Relaxed crystal structures

Sc2BiTe (Pbcm), relaxed in PBEsol:
{"group": "Pbcm", "cell": {"a": 8.358, "b": 7.232, "c": 6.817}, "sites": [["Sc", "4c", 0.1237, 0.25, 0], ["Sc", "4c", 0.626, 0.25, 0], ["Bi", "4d", 0.3741, 0.0843, 0.25], ["Te", "4d", 0.1243, 0.5829, 0.25]]}

RbSc3Te4 (P63/mmc), relaxed in r2SCAN:
{"group": "P6_3/mmc", "cell": {"a": 4.241, "c": 30.446}, "sites": [["Rb", "2c", "1/3", "2/3", 0.25], ["Sc", "2a", 0, 0, 0], ["Sc", "4f", "1/3", "2/3", 0.6104], ["Te", "4e", 0, 0, 0.1633], ["Te", "4f", "1/3", "2/3", 0.0547]]}

Y2ScRu (Pnma), relaxed in r2SCAN:
{"group": "Pnma", "cell": {"a": 7.099, "b": 9.05, "c": 6.243}, "sites": [["Y", "8d", 0.1786, 0.0636, 0.1755], ["Sc", "4c", 0.0493, 0.25, 0.6372], ["Ru", "4c", 0.3838, 0.25, 0.4911]]}

Sc2AsTe (R-3m), relaxed in r2SCAN:
{"group": "R-3m", "cell": {"a": 3.982, "c": 20.041}, "sites": [["Sc", "6c", 0, 0, 0.2621], ["As", "3a", 0, 0, 0], ["Te", "3b", 0, 0, 0.5]]}

Pa5Sc3 (P4/mmm), relaxed in r2SCAN:
{"group": "P4/mmm", "cell": {"a": 3.172, "c": 19.679}, "sites": [["Pa", "1a", 0, 0, 0], ["Pa", "2g", 0, 0, 0.2512], ["Pa", "2h", 0.5, 0.5, 0.1266], ["Sc", "1b", 0, 0, 0.5], ["Sc", "2h", 0.5, 0.5, 0.373]]}

ScPtZn2 (Pmmn), relaxed in r2SCAN:
{"group": "Pmmn", "origin": 2, "cell": {"a": 4.539, "b": 5.809, "c": 4.726}, "sites": [["Sc", "2a", 0.25, 0.25, 0.1461], ["Pt", "2b", 0.25, 0.75, 0.1869], ["Zn", "4e", 0.25, 0.5093, 0.6631]]}

ScRuGa2 (P21/m), relaxed in r2SCAN:
{"group": "P2_1/m", "cell": {"a": 4.375, "b": 6.071, "c": 5.165, "beta": 107.34}, "sites": [["Sc", "2e", 0.0541, 0.25, 0.1491], ["Ru", "2e", 0.8761, 0.25, 0.6028], ["Ga", "4f", 0.4149, 0.0451, 0.7318]]}
